Relaxed structures: InAs0.9375Sb0.0625/AlAs0.25Sb0.75 on GaSb(001)

Each layer is strained to the substrate's lattice, and an alloy is one quasirandom cell.

A superlattice of the two layers (Al24As29In24Sb19), relaxed in r2SCAN:
96
Lattice="8.6394 0 0 0 8.6394 0 0 0 36.2544" pbc="T T T"
In 0.002 0.063 0.74
In 0.033 4.251 0.69
In 4.288 4.332 0.774
In 4.322 8.627 0.829
As 6.5 4.317 2.231
As 2.14 0.003 2.302
As 6.503 0.005 2.297
As 2.139 4.315 2.292
In 2.171 2.161 3.815
In 6.469 2.178 3.792
In 2.135 6.477 3.815
In 6.506 6.464 3.793
As 4.326 2.165 5.339
As 8.634 2.165 5.295
As 4.326 6.475 5.309
As 8.634 6.475 5.355
In 8.637 0.029 6.833
In 0 4.29 6.84
In 4.32 4.328 6.86
In 4.322 8.632 6.853
As 2.146 0.022 8.369
As 6.494 0.022 8.368
As 2.146 4.298 8.37
As 6.494 4.297 8.369
In 6.569 6.479 9.844
In 2.157 2.162 9.939
In 6.482 2.16 9.933
In 2.071 6.477 9.852
As 4.324 2.167 11.468
As 8.635 2.165 11.471
Sb 4.324 6.474 11.466
As 8.634 6.474 11.466
In 8.637 0 12.99
In 8.622 4.318 13.013
In 4.321 0.091 13.073
In 4.337 4.231 13.096
As 2.14 0.012 14.543
As 6.498 0.013 14.556
As 2.141 4.307 14.551
As 6.499 4.306 14.616
In 6.503 2.129 16.122
In 2.132 2.158 16.068
In 2.173 6.481 16.053
In 6.466 6.511 16.105
As 4.291 2.137 17.611
As 0.026 6.504 17.602
As 0.024 2.139 17.654
As 4.293 6.5 17.651
Al 0.012 4.336 18.86
Al 4.305 4.298 18.888
Al 4.213 0.021 18.974
Al 0.099 8.626 18.95
As 2.138 0.015 20.404
Sb 6.492 0.008 20.397
Sb 2.142 4.317 20.421
Sb 6.496 4.308 20.4
Al 2.152 6.595 21.829
Al 2.059 2.06 21.875
Al 6.48 6.483 21.917
Al 6.594 2.152 21.958
Sb 4.307 2.143 23.347
As 0.025 2.138 23.36
Sb 0.02 6.493 23.425
Sb 4.295 6.497 23.422
Al 0.001 0.132 24.848
Al 0.018 4.181 24.825
Al 4.321 0.037 24.941
Al 4.305 4.283 24.914
Sb 2.138 0.063 26.436
Sb 6.504 0.063 26.438
Sb 2.138 4.252 26.434
Sb 6.501 4.257 26.433
Al 2.143 6.478 27.872
Al 6.497 6.492 27.898
Al 6.48 2.144 28.092
Al 2.158 2.157 28.075
As 0.016 2.14 29.417
As 4.301 2.14 29.416
Sb 0.016 6.496 29.434
Sb 4.304 6.495 29.429
Al 0.007 4.201 30.805
Al 4.312 4.186 30.827
Al 0.095 0.117 30.884
Al 4.218 0.132 30.904
As 2.14 0.082 32.332
Sb 6.491 0.067 32.342
Sb 2.145 4.272 32.361
Sb 6.494 4.25 32.354
Al 2.156 6.61 33.698
Al 6.474 6.486 33.794
Al 2.06 2.062 33.88
Al 6.598 2.149 33.984
As 0.035 2.132 35.342
Sb 4.302 2.134 35.34
Sb 0.023 6.502 35.275
Sb 4.288 6.507 35.282
